Relaxed surfaces of Si17N14O6 (P21)

Miller indices refer to the conventional cell with roughly a = 5.4 Å, b = 4.9 Å, c = 35.0 Å, beta = 90.1°. A slab's termination, or an adsorbate's site, needn't be the most stable one. Unless it was free, the lattice is the bulk crystal's, which may come from another functional.

A (001) slab (28 N, 12 O and 34 Si atoms), relaxed in r2SCAN with the first 58 atoms held:
74
Lattice="4.8644 0 0 0 5.4382 0 0 0 46.6669" pbc="T T F"
Si 3.496 3.157 11.693
Si 1.041 4.931 11.695
N 1.787 3.372 12.012
N 4.219 4.694 12.094
N 1.81 0.65 12.744
N 4.233 1.996 12.765
Si 3.486 0.471 13.088
Si 1.057 2.179 13.059
O 3.77 0.106 14.644
O 1.356 2.566 14.611
Si 3.525 0.519 16.196
Si 1.096 2.193 16.176
N 1.847 0.684 16.546
N 4.281 2.036 16.53
N 1.852 3.4 17.143
N 4.282 4.757 17.17
Si 3.528 3.242 17.505
Si 1.096 4.908 17.511
O 3.782 2.873 19.068
O 1.364 5.252 19.076
Si 3.534 3.23 20.635
Si 1.104 4.891 20.639
N 1.859 3.382 20.996
N 4.291 4.739 20.995
N 1.859 0.662 21.603
N 4.291 2.02 21.596
Si 3.536 0.512 21.958
Si 1.103 2.172 21.958
O 3.792 0.161 23.524
O 1.356 2.526 23.524
Si 3.537 0.513 25.089
Si 1.104 2.172 25.089
N 1.86 0.664 25.448
N 4.292 2.022 25.449
N 1.86 3.383 26.05
N 4.292 4.741 26.051
Si 3.536 3.232 26.41
Si 1.104 4.891 26.41
O 3.788 2.878 27.976
O 1.36 5.244 27.976
Si 3.535 3.233 29.541
Si 1.103 4.893 29.542
N 1.859 3.384 29.903
N 4.291 4.742 29.897
N 1.859 0.666 30.505
N 4.291 2.023 30.504
Si 3.536 0.513 30.861
Si 1.102 2.174 30.865
O 3.796 0.152 32.424
O 1.35 2.531 32.432
Si 3.529 0.497 33.989
Si 1.095 2.163 33.994
N 1.85 0.648 34.33
N 4.284 2.004 34.356
N 1.849 3.368 34.97
N 4.28 4.721 34.954
Si 3.528 3.211 35.324
Si 1.093 4.885 35.304
Si 1.406 3.106 6.6
Si 2.823 4.716 7.426
Si 2.387 1.487 8.099
Si 0.025 4.05 8.295
Si 0.813 0.446 9.533
Si 4.087 2.259 9.551
O 3.812 2.878 36.886
O 1.328 5.251 36.873
Si 1.135 4.831 38.439
Si 3.508 3.204 38.454
N 1.85 3.331 38.778
N 4.318 4.698 38.828
Si 3.486 0.609 39.305
N 1.848 0.635 39.395
N 4.306 2.022 39.409
Si 1.155 2.247 40.132

A (001) slab (28 N, 12 O and 34 Si atoms), relaxed in r2SCAN:
74
Lattice="4.8644 0 0 0 5.4382 0 0 0 48.8649" pbc="T T F"
Si 3.085 0.428 7.205
Si 4.035 2.216 8.214
Si 1.013 0.654 8.312
Si 3.484 3.14 10.364
Si 1.015 4.892 10.381
N 1.779 3.343 10.692
N 4.209 4.658 10.803
N 1.791 0.616 11.429
N 4.226 1.963 11.415
Si 1.045 2.15 11.733
Si 3.471 0.446 11.765
O 3.75 0.114 13.328
O 1.327 2.549 13.285
Si 3.5 0.52 14.879
Si 1.07 2.19 14.854
N 1.823 0.683 15.23
N 4.256 2.037 15.212
N 1.826 3.4 15.818
N 4.256 4.757 15.852
Si 3.501 3.242 16.186
Si 1.071 4.906 16.192
O 3.752 2.872 17.749
O 1.339 5.247 17.758
Si 3.507 3.229 19.316
Si 1.076 4.889 19.321
N 1.831 3.38 19.679
N 4.263 4.737 19.676
N 1.831 0.66 20.285
N 4.264 2.018 20.278
Si 3.508 0.51 20.64
Si 1.075 2.17 20.641
O 3.765 0.16 22.206
O 1.328 2.525 22.206
Si 3.509 0.513 23.772
Si 1.076 2.172 23.772
N 1.832 0.664 24.131
N 4.264 2.022 24.132
N 1.832 3.383 24.733
N 4.265 4.741 24.734
Si 3.508 3.232 25.093
Si 1.077 4.891 25.093
O 3.76 2.88 26.659
O 1.333 5.244 26.659
Si 3.507 3.235 28.224
Si 1.076 4.894 28.225
N 1.832 3.386 28.587
N 4.263 4.744 28.58
N 1.831 0.667 29.189
N 4.263 2.025 29.186
Si 3.509 0.516 29.544
Si 1.074 2.176 29.549
O 3.771 0.158 31.107
O 1.32 2.532 31.116
Si 3.503 0.499 32.673
Si 1.069 2.162 32.679
N 1.824 0.647 33.012
N 4.259 2.005 33.047
N 4.255 4.722 33.635
N 1.824 3.368 33.653
Si 3.502 3.214 34.01
Si 1.068 4.884 33.985
O 1.318 5.291 35.537
O 3.759 2.856 35.58
Si 3.477 3.254 37.132
Si 1.038 4.959 37.1
N 1.794 3.441 37.45
N 4.224 4.788 37.436
N 1.777 0.747 38.062
N 4.211 2.061 38.173
Si 3.448 0.513 38.484
Si 1.052 2.264 38.501
Si 3.445 4.751 40.553
Si 1.603 3.188 40.651
Si 0.653 4.976 41.66
